Relaxed point defects in WN4Si2 (R3m)

Each is one defect in a periodic cell, named by the atoms that it adds and removes. Nearby atoms may have rearranged, and its site needn't be the most stable one. Unless it was free, the lattice is the bulk crystal's, which may come from another functional.

One interstitial Si atom (N48Si25W12, charge +4), loosely relaxed in r2SCAN+rVV10:
85
Lattice="8.654 -4.9964 0 0 9.9927 0 -2.8847 3.3309 10.0134" pbc="T T T"
N 5.722 -1.693 1.204
N 1.461 0.818 1.223
N 4.308 0.826 1.217
N 7.231 0.823 1.219
N 5.772 3.349 1.206
N 0.001 3.352 1.222
N 2.894 3.38 1.195
N 7.187 5.811 1.217
N 1.561 5.881 1.171
N 4.235 5.878 1.16
N 2.891 8.189 1.174
N 0.043 8.294 1.203
Si 2.907 6.636 2.029
Si 5.743 -1.684 2.95
Si 2.886 3.362 2.943
Si 1.445 0.828 2.975
Si 4.325 0.828 2.971
Si 7.215 0.833 2.973
Si 0.003 3.336 2.974
Si 5.766 3.334 2.963
Si 7.206 5.828 2.97
Si 0.029 8.308 2.954
N 7.193 -2.501 3.46
N 5.759 -0.02 3.459
N 1.455 2.517 3.46
N 4.318 2.516 3.455
N 7.228 2.498 3.457
N 0.009 9.975 3.46
N 2.887 0.021 3.598
N -0.021 4.986 3.599
N 5.788 4.982 3.594
N 2.885 5.081 3.678
N 4.264 7.45 3.688
N 1.495 7.464 3.711
Si 1.333 5.772 4.249
Si 2.886 8.443 4.236
Si 4.436 5.763 4.258
N 1.426 5.818 6.189
N 4.342 5.817 6.186
N 2.891 8.343 6.176
N 5.771 -1.657 6.415
N 1.444 0.844 6.375
N 4.328 0.833 6.417
N -0.006 3.346 6.399
N 2.88 3.338 6.413
N 5.755 3.321 6.397
N -1.457 5.827 6.417
N -0.007 8.322 6.371
N -1.448 10.829 6.377
Si -0.003 1.674 6.885
Si 2.885 1.66 6.926
Si 5.764 1.666 6.948
Si -0.068 6.687 6.939
Si 2.881 6.666 6.906
Si 5.83 6.695 6.946
Si -1.461 9.162 6.889
Si 1.386 9.201 6.902
Si 4.379 -0.791 6.967
Si 1.429 4.096 6.968
Si 4.332 4.092 6.969
Si -1.436 4.172 6.954
N 0 1.679 8.624
N 0.023 6.611 8.647
N 2.889 6.661 8.6
N -1.45 9.146 8.623
N 1.486 9.137 8.602
N 4.306 -0.845 8.684
N 2.914 1.688 8.667
N 5.772 1.67 8.7
N -1.442 4.154 8.702
N 1.437 4.177 8.685
N 4.337 4.182 8.684
N 5.725 6.661 8.654
W 1.453 0.836 9.856
W 0.01 8.314 9.85
W -1.441 10.818 9.863
W 4.324 0.836 9.966
W -0.003 3.303 9.967
W 2.884 3.33 9.963
W -1.442 5.825 9.965
W 1.446 5.828 9.956
W 4.333 5.825 9.96
W -2.858 8.335 9.966
W 2.871 8.334 9.956
W 5.766 8.318 9.965

One interstitial Si atom (N48Si25W12, charge +5, atomic moments summing to 0.9 μB), loosely relaxed in r2SCAN+rVV10:
85
Lattice="8.654 -4.9964 0 0 9.9927 0 -2.8847 3.3309 10.0134" pbc="T T T"
N 5.731 -1.686 1.199
N 1.459 0.817 1.218
N 4.307 0.829 1.212
N 7.231 0.824 1.212
N 5.771 3.35 1.199
N 0.001 3.352 1.217
N 2.894 3.369 1.191
N 7.186 5.811 1.213
N 1.565 5.885 1.161
N 4.223 5.885 1.15
N 2.889 8.189 1.162
N 0.034 8.298 1.197
Si 2.898 6.648 2.058
Si 2.886 3.36 2.946
Si 5.744 -1.683 2.952
Si 1.446 0.827 2.977
Si 4.325 0.828 2.974
Si 7.215 0.832 2.975
Si 0.003 3.334 2.977
Si 5.767 3.333 2.965
Si 7.207 5.826 2.973
Si 0.027 8.309 2.953
N 7.193 -2.502 3.457
N 5.758 -0.02 3.456
N 1.455 2.516 3.457
N 4.319 2.516 3.452
N 7.23 2.497 3.453
N 0.011 9.974 3.457
N 2.887 0.021 3.593
N -0.022 4.985 3.594
N 5.789 4.98 3.588
N 2.885 5.082 3.667
N 4.257 7.445 3.672
N 1.513 7.452 3.681
Si 1.332 5.765 4.25
Si 2.889 8.448 4.244
Si 4.438 5.758 4.252
N 1.426 5.818 6.19
N 4.341 5.818 6.189
N 2.889 8.344 6.177
N 5.769 -1.658 6.415
N 1.445 0.844 6.382
N 4.328 0.833 6.42
N -0.006 3.343 6.404
N 2.881 3.339 6.415
N 5.758 3.322 6.403
N -1.457 5.826 6.419
N -0.005 8.321 6.376
N -1.448 10.829 6.382
Si -0.003 1.672 6.885
Si 2.887 1.661 6.922
Si 5.765 1.666 6.946
Si -1.437 4.171 6.95
Si -0.068 6.684 6.937
Si 2.882 6.665 6.907
Si 5.827 6.694 6.941
Si -1.459 9.163 6.888
Si 1.386 9.202 6.905
Si 4.38 -0.79 6.966
Si 1.429 4.096 6.966
Si 4.333 4.094 6.967
N 0 1.673 8.636
N 2.887 6.666 8.605
N -1.443 9.149 8.634
N 1.478 9.142 8.614
N 4.304 -0.845 8.688
N 2.92 1.692 8.672
N 5.771 1.672 8.706
N -1.442 4.153 8.706
N 1.435 4.176 8.689
N 4.338 4.179 8.689
N 0.022 6.608 8.652
N 5.72 6.664 8.655
W 1.474 0.848 9.864
W 0.01 8.29 9.86
W -1.462 10.829 9.866
W 5.769 -1.671 9.965
W 4.326 0.829 9.966
W -0.003 3.295 9.97
W 2.881 3.337 9.964
W -1.447 5.824 9.964
W 1.45 5.828 9.954
W 4.331 5.821 9.957
W -2.846 8.342 9.97
W 2.864 8.339 9.957

One interstitial Si atom (N48Si25W12, charge +3, atomic moments summing to 0.5 μB), loosely relaxed in r2SCAN+rVV10:
85
Lattice="8.654 -4.9964 0 0 9.9927 0 -2.8847 3.3309 10.0134" pbc="T T T"
N 5.718 -1.695 1.209
N 1.457 0.818 1.222
N 4.308 0.82 1.221
N 7.231 0.818 1.222
N 5.766 3.344 1.216
N 0.001 3.353 1.225
N 2.885 3.383 1.203
N 7.187 5.808 1.222
N 1.554 5.88 1.165
N 4.217 5.884 1.165
N 2.885 8.192 1.173
N 0.037 8.295 1.204
Si 2.88 6.648 2.04
Si 2.881 3.365 2.947
Si 0.029 8.302 2.948
Si 5.735 -1.69 2.956
Si 1.446 0.827 2.969
Si 4.325 0.826 2.969
Si 7.22 0.826 2.975
Si 0.003 3.338 2.976
Si 5.767 3.33 2.967
Si 7.207 5.823 2.97
N 7.194 -2.504 3.458
N 5.759 -0.021 3.459
N 1.452 2.513 3.459
N 4.316 2.514 3.457
N 7.23 2.493 3.459
N 0.013 9.97 3.459
N 2.886 0.025 3.58
N -0.014 4.987 3.607
N 5.793 4.976 3.585
N 2.881 5.07 3.679
N 1.507 7.447 3.673
N 4.259 7.446 3.695
Si 2.872 8.453 4.24
Si 4.433 5.744 4.255
Si 1.345 5.768 4.286
N 4.364 5.744 6.124
N 2.827 8.404 6.093
N 1.469 5.845 6.205
N 5.826 -1.628 6.368
N 4.329 0.789 6.445
N 1.427 0.863 6.378
N 2.883 3.317 6.416
N 5.76 3.295 6.4
N 0.019 3.361 6.406
N -1.433 5.841 6.423
N -0.022 8.333 6.369
N -1.477 10.849 6.398
Si 2.89 1.64 6.928
Si 5.764 1.64 6.95
Si -0.022 1.689 6.887
Si 4.336 4.077 6.946
Si -1.413 4.185 6.942
Si -0.034 6.695 6.938
Si 5.757 6.733 6.941
Si -1.475 9.174 6.886
Si 1.372 9.216 6.877
Si 4.373 -0.887 6.968
Si 1.455 4.123 6.967
Si 3.057 6.774 6.954
N -0.006 1.683 8.627
N -1.455 9.149 8.622
N 1.484 9.136 8.588
N 4.302 -0.847 8.698
N 2.913 1.683 8.672
N 5.77 1.665 8.704
N -1.442 4.155 8.696
N 1.44 4.18 8.689
N 4.333 4.182 8.672
N 0.025 6.614 8.652
N 2.854 6.645 8.65
N 5.72 6.663 8.661
W 1.451 0.833 9.858
W 0.006 8.314 9.851
W -1.452 10.822 9.861
W 4.323 0.831 9.97
W -0.007 3.307 9.968
W 2.884 3.328 9.965
W -1.442 5.822 9.965
W 1.436 5.824 9.967
W 4.325 5.823 9.961
W -2.862 8.337 9.965
W 2.862 8.331 9.963
W 5.764 8.32 9.963

One interstitial W atom (N48Si24W13, charge +4, atomic moments summing to 1.8 μB), loosely relaxed in r2SCAN+rVV10:
85
Lattice="8.654 -4.9964 0 0 9.9927 0 -2.8847 3.3309 10.0134" pbc="T T T"
N 1.386 5.782 1.08
N 4.392 5.782 1.079
N 5.739 -1.685 1.208
N 1.444 0.842 1.217
N 4.322 0.844 1.216
N 7.225 0.819 1.212
N -0.007 3.355 1.216
N 2.892 3.378 1.22
N 5.779 3.351 1.208
N 7.195 5.809 1.21
N 0.021 8.298 1.206
N 2.883 8.318 1.347
W 2.89 6.276 2.162
Si 5.775 -1.684 2.953
Si 7.22 0.838 2.972
Si 1.421 0.873 2.972
Si 4.35 0.872 2.971
Si 2.886 3.345 3.001
Si 0.004 3.36 2.976
Si 5.767 3.36 2.971
Si 7.204 5.834 2.969
Si -0.002 8.307 2.952
Si 2.887 8.469 3.193
N 7.214 -2.497 3.461
N 5.765 -0.012 3.453
N 1.436 2.533 3.474
N 4.337 2.532 3.472
N 7.212 2.501 3.461
N 0.007 9.979 3.451
N 2.886 0.113 3.552
N -0.018 5.001 3.618
N 5.789 4.999 3.614
N 1.479 7.439 3.615
N 4.299 7.44 3.616
N 2.888 4.962 3.903
Si 1.327 5.786 4.325
Si 4.449 5.79 4.325
N 1.418 5.835 6.223
N 4.356 5.835 6.222
N 5.777 -1.655 6.425
N 1.44 0.846 6.397
N 4.322 0.834 6.423
N -0.003 3.342 6.431
N 2.877 3.336 6.429
N 5.756 3.326 6.401
N -1.453 5.832 6.421
N -0.003 8.325 6.387
N 2.897 8.333 6.376
N -1.439 10.841 6.395
Si 4.34 -0.815 6.94
Si 0.007 1.669 6.921
Si 2.881 1.653 6.926
Si 5.755 1.661 6.931
Si -0.07 6.697 6.945
Si 2.887 6.716 6.933
Si -1.453 9.17 6.879
Si 1.439 9.18 6.881
Si 1.432 4.104 6.977
Si 4.328 4.101 6.96
Si -1.441 4.176 6.954
Si 5.839 6.706 6.958
N 2.887 6.622 8.633
N -1.46 9.169 8.617
N 1.469 9.17 8.614
N 4.345 -0.829 8.685
N -0.002 1.68 8.677
N 2.886 1.679 8.68
N 5.77 1.656 8.688
N -1.44 4.166 8.708
N 1.433 4.185 8.695
N 4.314 4.188 8.674
N 0.023 6.612 8.66
N 5.748 6.657 8.671
W 0.007 8.326 9.84
W 1.453 0.836 9.913
W 5.756 3.325 9.927
W 2.905 8.32 9.915
W -1.45 10.825 9.914
W 5.772 -1.67 9.964
W 4.321 0.835 9.961
W -0.007 3.332 9.974
W 2.878 3.333 9.961
W -1.441 5.832 9.968
W 1.447 5.829 9.966
W 4.327 5.824 9.958

One interstitial W atom (N48Si24W13, charge +5, atomic moments summing to 0.9 μB), loosely relaxed in r2SCAN+rVV10:
85
Lattice="8.654 -4.9964 0 0 9.9927 0 -2.8847 3.3309 10.0134" pbc="T T T"
N 1.394 5.748 1.111
N 4.4 5.734 1.115
N 5.743 -1.689 1.209
N 1.445 0.84 1.222
N 4.32 0.84 1.219
N 7.222 0.818 1.213
N 5.781 3.342 1.204
N -0.006 3.35 1.214
N 2.891 3.368 1.21
N 7.198 5.81 1.212
N 0.022 8.296 1.207
N 2.89 8.343 1.37
W 2.909 6.384 2.06
Si 5.783 -1.672 2.956
Si 7.216 0.846 2.977
Si 1.42 0.888 2.979
Si 4.35 0.888 2.978
Si 0.004 3.368 2.977
Si 2.885 3.352 2.983
Si 5.768 3.367 2.972
Si 7.208 5.842 2.974
Si -0.008 8.318 2.953
Si 2.891 8.494 3.282
N 7.215 -2.488 3.464
N 5.761 -0.005 3.457
N 1.438 2.55 3.474
N 4.335 2.55 3.471
N 7.212 2.51 3.464
N 0.01 9.986 3.455
N 2.885 0.14 3.58
N -0.018 5.012 3.608
N 5.788 5.01 3.606
N 1.486 7.438 3.598
N 4.296 7.441 3.602
N 2.886 5.026 3.784
Si 1.318 5.795 4.325
Si 4.455 5.798 4.327
N 1.423 5.825 6.21
N 4.347 5.829 6.214
N 5.769 -1.663 6.424
N 1.439 0.841 6.404
N 4.321 0.831 6.425
N -0.007 3.333 6.432
N 2.879 3.334 6.423
N 5.759 3.322 6.405
N -1.456 5.822 6.417
N -0.001 8.317 6.387
N 2.893 8.33 6.374
N -1.442 10.833 6.4
Si 4.337 -0.817 6.94
Si 2.881 1.649 6.924
Si 0.004 1.66 6.922
Si 5.756 1.656 6.929
Si -1.445 4.166 6.949
Si -0.073 6.687 6.936
Si 2.884 6.711 6.932
Si -1.45 9.164 6.883
Si 1.434 9.177 6.888
Si 1.43 4.093 6.972
Si 4.331 4.095 6.958
Si 5.838 6.699 6.958
N 2.887 6.618 8.635
N -1.456 9.161 8.628
N 1.465 9.164 8.627
N 4.34 -0.832 8.69
N -0.003 1.668 8.687
N 2.896 1.678 8.686
N 5.771 1.655 8.69
N -1.444 4.153 8.707
N 1.434 4.171 8.695
N 4.315 4.185 8.677
N 0.024 6.59 8.652
N 5.742 6.655 8.675
W 0.006 8.292 9.828
W 1.453 0.838 9.916
W 5.753 3.32 9.934
W 2.908 8.314 9.923
W -1.456 10.82 9.915
W 5.769 -1.669 9.967
W 4.328 0.832 9.963
W -0.009 3.335 9.977
W 2.882 3.327 9.965
W -1.441 5.819 9.964
W 1.444 5.815 9.964
W 4.327 5.818 9.962

One interstitial W atom (N48Si24W13, charge +3, atomic moments summing to 0.9 μB), loosely relaxed in r2SCAN+rVV10:
85
Lattice="8.654 -4.9964 0 0 9.9927 0 -2.8847 3.3309 10.0134" pbc="T T T"
N 2.887 3.258 1.079
N 1.416 5.75 1.071
N 4.367 5.75 1.064
N 5.736 -1.69 1.21
N 1.442 0.837 1.203
N 4.325 0.836 1.202
N 7.233 0.812 1.224
N 5.77 3.35 1.203
N 0.001 3.353 1.206
N 7.188 5.808 1.218
N 0.031 8.301 1.218
N 2.885 8.312 1.297
W 2.895 5.97 2.254
Si 2.889 3.512 2.836
Si 5.774 -1.662 2.954
Si 1.448 0.912 2.962
Si 4.325 0.909 2.962
Si 7.221 0.862 2.988
Si 0.029 3.396 2.974
Si 5.745 3.396 2.975
Si 7.205 5.86 2.982
Si 0 8.332 2.961
Si 2.888 8.417 3.092
N 5.753 0.02 3.45
N 1.479 2.593 3.424
N 4.297 2.59 3.424
N 0.019 10.015 3.45
N 7.226 -2.463 3.459
N 2.886 0.079 3.503
N 7.202 2.534 3.463
N -0.009 5.037 3.647
N 5.786 5.036 3.647
N 1.467 7.444 3.589
N 4.311 7.441 3.585
N 2.895 5.144 4.211
Si 1.325 5.851 4.408
Si 4.462 5.858 4.42
N 1.387 5.846 6.282
N 4.389 5.849 6.3
N 5.769 -1.667 6.423
N 1.44 0.842 6.394
N 4.313 0.826 6.415
N -0.004 3.335 6.421
N 2.883 3.334 6.444
N 5.754 3.324 6.399
N -1.467 5.826 6.405
N -0.01 8.323 6.38
N 2.892 8.323 6.38
N -1.44 10.842 6.406
Si 4.333 -0.822 6.939
Si 0.009 1.663 6.924
Si 2.879 1.652 6.931
Si 5.743 1.656 6.922
Si -1.446 4.167 6.938
Si -0.087 6.693 6.941
Si -1.456 9.169 6.881
Si 1.436 9.174 6.878
Si 1.43 4.099 6.971
Si 4.332 4.103 6.974
Si 2.888 6.712 6.951
Si 5.847 6.705 6.999
N 0.014 6.581 8.631
N 2.908 6.616 8.642
N -1.462 9.159 8.615
N 1.469 9.156 8.609
N 4.341 -0.837 8.682
N -0.001 1.664 8.676
N 2.884 1.665 8.683
N 5.752 1.654 8.672
N -1.452 4.135 8.682
N 1.447 4.152 8.681
N 4.318 4.183 8.684
N 5.759 6.652 8.699
W 0.005 8.282 9.807
W 1.446 0.825 9.917
W 5.759 3.317 9.927
W -1.451 5.795 9.924
W 1.449 5.793 9.929
W 2.905 8.313 9.916
W -1.44 10.812 9.927
W 5.769 -1.673 9.97
W 4.319 0.827 9.961
W -0.005 3.319 9.964
W 2.886 3.32 9.966
W 4.339 5.817 9.974

N in place of one Si atom (N49Si23W12, charge +1), loosely relaxed in r2SCAN+rVV10:
84
Lattice="8.654 -4.9964 0 0 9.9927 0 -2.8847 3.3309 10.0134" pbc="T T T"
W 4.318 -2.486 0.007
W 7.202 -2.493 0.002
W 2.881 0.009 0
W 1.43 2.504 0.003
W 2.854 5.017 0.008
N 7.202 0.855 1.237
N 5.751 3.344 1.23
N 1.414 5.848 1.243
N -0.024 8.328 1.235
N 2.868 8.34 1.249
N 5.765 -1.651 1.256
N 1.432 0.834 1.254
N 4.324 0.84 1.258
N -0.015 3.342 1.251
N 2.865 3.344 1.259
N 4.307 5.843 1.269
N 7.206 5.832 1.257
Si 5.761 -1.656 3.013
Si 1.433 0.838 3.01
Si 4.32 0.841 3.012
Si 7.202 0.846 2.995
Si -0.011 3.34 3.009
Si 2.872 3.341 3.016
Si 5.757 3.341 2.993
Si 1.43 5.842 3.001
Si 4.314 5.839 3.041
Si 7.204 5.836 3.012
Si -0.014 8.336 2.993
Si 2.874 8.335 3.006
N 7.204 -2.49 3.505
N 2.877 0.006 3.508
N 5.766 0.012 3.501
N 1.431 2.504 3.504
N 4.318 2.508 3.499
N 7.2 2.508 3.486
N -0.01 5.008 3.498
N 2.863 5.005 3.503
N 5.765 5 3.494
N 1.428 7.506 3.493
N 4.317 7.512 3.504
N -0.007 9.996 3.499
N 4.53 5.713 6.322
N 5.795 -1.682 6.502
N 4.317 0.742 6.514
N 1.478 0.809 6.506
N 2.914 3.318 6.502
N 5.796 3.257 6.493
N 0.075 3.388 6.515
N -1.403 5.812 6.505
N -0.018 8.339 6.507
N -1.364 10.841 6.493
N 1.573 6.003 6.664
N 2.8 8.127 6.668
Si 4.375 4.185 6.937
Si 5.776 6.612 6.936
Si 4.323 -0.945 7.034
Si 5.773 1.613 6.993
Si 0.048 1.691 6.994
Si 2.91 1.65 7.006
Si -1.416 4.152 7.005
Si 1.54 4.226 7.033
Si -0.013 6.703 7.036
Si -1.463 9.173 6.977
Si 1.4 9.153 7.038
N 2.617 6.821 7.257
N 4.314 4.175 8.726
N 2.781 6.725 8.686
N 5.754 6.672 8.726
N -1.46 9.173 8.747
N 4.316 -0.834 8.772
N 0.006 1.685 8.754
N 2.881 1.672 8.761
N 5.756 1.653 8.754
N -1.448 4.166 8.76
N 1.442 4.178 8.771
N -0.027 6.679 8.782
N 1.416 9.18 8.783
W 2.889 3.346 10.006
W 5.749 3.341 9.992
W 1.417 5.833 10.01
W 4.307 5.842 9.966
W 5.759 8.32 10.006
W 2.869 8.351 10.011
W -1.46 10.84 9.992

N in place of one Si atom (N49Si23W12, charge -1), loosely relaxed in r2SCAN+rVV10:
84
Lattice="8.654 -4.9964 0 0 9.9927 0 -2.8847 3.3309 10.0134" pbc="T T T"
W 4.316 -2.488 0.009
W 1.429 2.506 0.004
W 4.3 2.519 0
W 2.862 5.013 0.014
W 5.739 5.013 0.007
N 7.203 0.855 1.24
N 5.758 3.336 1.241
N -0.021 8.328 1.24
N 5.769 -1.658 1.266
N 1.439 0.834 1.264
N 4.329 0.837 1.262
N -0.014 3.339 1.263
N 2.863 3.342 1.277
N 1.414 5.847 1.259
N 4.306 5.845 1.29
N 7.213 5.83 1.262
N 2.872 8.341 1.264
Si 5.764 -1.658 3.009
Si 1.436 0.837 3.007
Si 4.324 0.84 3.003
Si 7.205 0.844 2.985
Si -0.009 3.337 3.006
Si 2.873 3.34 3.019
Si 5.763 3.338 2.989
Si 1.432 5.841 3.003
Si 4.317 5.838 3.048
Si 7.206 5.832 3.004
Si -0.01 8.333 2.986
Si 2.878 8.335 3.008
N 7.206 -2.495 3.51
N 2.882 0.008 3.513
N 5.769 0.01 3.502
N 1.431 2.501 3.513
N 4.322 2.506 3.504
N 7.204 2.505 3.49
N -0.011 5.005 3.503
N 2.865 5.003 3.515
N 5.77 4.995 3.496
N 1.431 7.506 3.498
N 4.321 7.513 3.514
N -0.004 9.994 3.5
N 4.504 5.728 6.355
N 5.819 -1.685 6.499
N 4.33 0.738 6.51
N 1.479 0.801 6.511
N 2.928 3.299 6.499
N 5.798 3.257 6.49
N 0.084 3.377 6.511
N -1.395 5.815 6.51
N -0.02 8.341 6.484
N -1.362 10.84 6.49
N 1.552 5.947 6.59
N 2.838 8.17 6.599
Si 4.377 4.202 6.934
Si 5.763 6.601 6.933
Si 4.338 -0.958 7.024
Si 2.916 1.636 7.004
Si 5.784 1.613 6.993
Si 0.054 1.681 6.994
Si -1.4 4.153 7.003
Si 1.557 4.219 7.022
Si 0.031 6.7 7.032
Si 1.425 9.116 7.036
Si -1.455 9.169 6.97
N 2.244 7.041 7.368
N 0.01 1.685 8.748
N 5.759 1.651 8.747
N 4.323 4.16 8.721
N 2.761 6.738 8.682
N 5.774 6.673 8.72
N -1.457 9.172 8.735
N 4.318 -0.848 8.762
N 2.884 1.662 8.753
N -1.438 4.169 8.752
N 1.455 4.182 8.761
N -0.029 6.68 8.774
N 1.416 9.181 8.778
W 4.314 5.842 9.95
W 4.322 0.832 10.012
W 0.001 3.339 10.012
W 2.891 3.337 10.003
W 5.756 3.338 9.995
W 5.766 8.321 10.003
W -1.453 10.838 9.995

N in place of one Si atom (N49Si23W12, charge -3), loosely relaxed in r2SCAN+rVV10:
84
Lattice="8.654 -4.9964 0 0 9.9927 0 -2.8847 3.3309 10.0134" pbc="T T T"
W 4.321 -2.474 0.036
W 7.224 -2.474 0.02
W 0.014 0.012 0.003
W 2.874 5.01 0.023
W 1.434 7.503 0.002
W 5.762 5.055 0.063
N 4.335 0.857 1.246
N 7.191 0.875 1.234
N 5.776 -1.628 1.278
N 1.462 0.848 1.267
N 2.886 3.336 1.273
N 0.009 3.352 1.268
N 5.767 3.357 1.258
N 1.422 5.846 1.289
N 4.307 5.863 1.325
N 7.249 5.863 1.296
N -0.012 8.341 1.259
N 2.874 8.356 1.282
Si 5.767 -1.642 3.014
Si 1.445 0.85 3.003
Si 4.327 0.854 2.982
Si 7.202 0.855 2.973
Si -0.007 3.349 3.004
Si 2.881 3.349 3.009
Si 5.771 3.35 2.995
Si 7.219 5.848 3.026
Si 0 8.343 2.998
Si 2.883 8.346 3.019
Si 1.431 5.84 3.054
Si 4.321 5.848 3.073
N 7.207 -2.478 3.521
N 2.891 0.025 3.511
N 5.766 0.028 3.498
N 1.437 2.513 3.511
N 4.329 2.515 3.5
N 7.211 2.514 3.495
N -0.033 5.008 3.471
N 2.878 5 3.521
N 5.782 5.006 3.512
N 1.439 7.519 3.512
N 4.328 7.527 3.529
N 0.01 10.006 3.514
N 1.105 5.523 6.079
N 4.499 5.718 6.326
N 5.806 -1.69 6.517
N 4.336 0.781 6.531
N -0.02 3.195 6.519
N 2.898 3.261 6.487
N 5.775 3.259 6.506
N -1.454 5.81 6.534
N 0.002 8.307 6.487
N -1.402 10.767 6.514
N 1.456 0.762 6.551
N 2.928 8.327 6.65
Si 1.427 4.149 6.875
Si 4.326 4.204 6.921
Si 0.179 6.599 6.923
Si 5.74 6.589 6.935
Si 0.01 1.583 7.027
Si 2.889 1.619 7.012
Si 5.786 1.624 7.009
Si -1.395 4.144 6.975
Si -1.446 9.105 6.979
Si 4.372 -0.885 7.054
Si 1.458 9.054 7.082
N 2.365 7.14 7.407
N -1.427 4.171 8.75
N 1.448 4.189 8.699
N 4.318 4.184 8.717
N 0.015 6.672 8.734
N 5.777 6.679 8.73
N 2.8 6.873 8.728
N 4.355 -0.806 8.799
N 0.007 1.654 8.78
N 2.886 1.662 8.768
N 5.766 1.674 8.767
N -1.443 9.161 8.753
N 1.427 9.199 8.825
W 0.014 3.35 9.999
W 2.882 3.36 9.981
W 5.759 3.354 10.004
W -1.427 5.844 10.002
W 1.44 5.87 9.981
W 4.313 5.871 9.956

N in place of one Si atom (N49Si23W12, charge -5), loosely relaxed in r2SCAN+rVV10:
84
Lattice="8.654 -4.9964 0 0 9.9927 0 -2.8847 3.3309 10.0134" pbc="T T T"
W 2.892 -0.002 0.002
W 5.774 -0.01 0.002
W 0.018 4.992 0.005
W 8.65 4.98 0.001
W 1.444 7.449 0.003
N 5.766 3.31 1.15
N 1.458 0.83 1.243
N 0.004 3.308 1.241
N 4.309 5.808 1.234
N 5.762 -1.687 1.252
N 4.337 0.827 1.267
N 7.205 0.831 1.281
N 2.888 3.319 1.259
N 1.437 5.806 1.293
N 7.225 5.808 1.272
N -0.006 8.3 1.258
N 2.898 8.309 1.253
Si 5.774 -1.685 3.001
Si 1.477 0.807 2.993
Si 4.333 0.88 3.046
Si -0.009 3.301 2.981
Si 2.942 3.258 3.038
Si 1.427 5.792 3.037
Si 4.306 5.765 2.962
Si -0.022 8.26 3.017
Si 2.898 8.29 2.991
Si 7.203 0.897 3.064
Si 7.185 5.751 3.097
N 5.701 4.902 3.32
N 7.214 -2.499 3.466
N 2.891 -0.066 3.485
N 5.769 -0.029 3.504
N 1.406 2.47 3.479
N -0.003 4.939 3.504
N 2.865 4.962 3.507
N 1.49 7.457 3.493
N 4.333 7.454 3.486
N 0.074 9.946 3.452
N 4.158 2.374 3.668
N 7.39 2.415 3.695
N 6.354 5.189 4.611
Si -1.586 9.21 5.823
N -0.046 8.336 6.345
N 5.759 -1.698 6.498
N 1.441 0.828 6.488
N 4.319 0.799 6.51
N -0.003 3.314 6.513
N 2.867 3.324 6.51
N 5.721 3.275 6.45
N -1.462 5.801 6.489
N 1.417 5.825 6.474
N 4.317 5.808 6.503
N 2.856 8.317 6.478
N -1.381 10.805 6.616
Si 4.309 -0.863 7.008
Si 2.883 1.651 6.994
Si 5.765 1.66 7.004
Si -1.454 4.14 7.006
Si 4.338 4.14 7.006
Si 1.43 4.163 7.012
Si 2.871 6.648 6.975
Si 5.801 6.603 7.005
Si -0.045 6.702 6.958
Si 1.367 9.147 6.974
Si 0.006 1.637 7.053
N 4.325 -0.857 8.735
N 2.882 1.654 8.733
N 5.76 1.653 8.731
N -1.444 4.146 8.737
N 4.332 4.141 8.735
N 1.444 4.157 8.737
N 2.882 6.648 8.694
N 5.772 6.645 8.743
N -0.006 6.671 8.697
N 1.416 9.139 8.705
N 0.014 1.669 8.766
N -1.456 9.141 8.832
W 4.323 0.812 10.009
W -1.435 5.821 9.995
W 1.46 5.836 9.999
W 4.301 5.822 10.005
W -0.033 8.318 10
W 2.878 8.281 10
W 1.444 10.805 10.001

N in place of one Si atom (N49Si23W12, charge -7), loosely relaxed in r2SCAN+rVV10:
84
Lattice="8.654 -4.9964 0 0 9.9927 0 -2.8847 3.3309 10.0134" pbc="T T T"
W 4.344 -2.494 0.011
W 0.008 0.005 0.004
W 2.899 0.006 0.015
W 1.455 2.511 0.01
W 4.358 2.51 0.009
W 7.209 2.523 0.003
W 2.88 5.009 0
W 5.781 4.973 0.009
W 1.462 7.483 0.005
N 1.458 5.838 1.197
N 5.777 -1.648 1.256
N 1.437 0.847 1.286
N 4.343 0.831 1.26
N 7.224 0.848 1.258
N -0.005 3.342 1.254
N 2.893 3.331 1.282
N 5.786 3.319 1.312
N 4.333 5.817 1.292
N 7.212 5.843 1.269
N 0.03 8.336 1.278
N 2.9 8.332 1.277
Si 5.54 -1.523 3.005
Si 4.336 0.571 3.002
Si 1.392 0.876 3.035
Si 7.286 0.869 2.993
Si 2.894 3.293 3.018
Si 5.776 3.274 3.044
Si -0.049 3.365 2.983
Si 4.318 5.765 3.044
Si 7.17 5.867 3.007
Si 0.085 8.338 3.013
Si 3.106 8.45 3.034
N 0.025 5.004 3.426
N 7.148 -2.455 3.469
N 4.332 2.421 3.492
N 1.395 2.54 3.507
N 7.284 2.525 3.515
N 5.787 4.945 3.502
N 1.532 7.563 3.54
N -0.041 10.02 3.502
N 2.752 0.102 3.622
N 5.926 0.101 3.625
N 2.915 4.926 3.562
N 4.34 7.335 3.63
Si 1.474 5.855 3.914
N 1.028 5.585 5.539
N 4.539 5.74 6.34
N 2.919 8.544 6.347
N 5.796 -1.648 6.522
N 1.453 0.887 6.527
N 4.382 0.885 6.531
N 5.827 3.309 6.507
N 2.912 3.357 6.494
N 0.045 8.335 6.491
N -1.366 10.847 6.515
N 0.006 3.341 6.558
N -1.42 5.831 6.566
Si 1.484 4.293 6.937
N 1.723 5.993 6.89
Si 4.292 -0.847 6.975
Si 0.033 1.695 7.041
Si 2.914 1.694 6.989
Si 5.815 1.678 7.034
Si -1.434 4.171 7.025
Si 4.367 4.249 6.966
Si 0.134 6.637 6.953
Si 5.739 6.639 6.968
Si 1.541 9.146 6.973
Si -1.398 9.171 6.976
N 4.34 -0.83 8.744
N 2.894 1.674 8.739
N 1.446 4.152 8.744
N 4.341 4.183 8.731
N 5.786 6.677 8.741
N -1.419 9.172 8.718
N 1.459 9.159 8.745
N 0.02 1.674 8.772
N 5.787 1.678 8.764
N -1.435 4.175 8.769
N -0.006 6.673 8.757
N 2.911 6.675 8.87
W 4.326 0.843 10.006
W 2.891 3.34 10
W -2.853 8.355 10.004
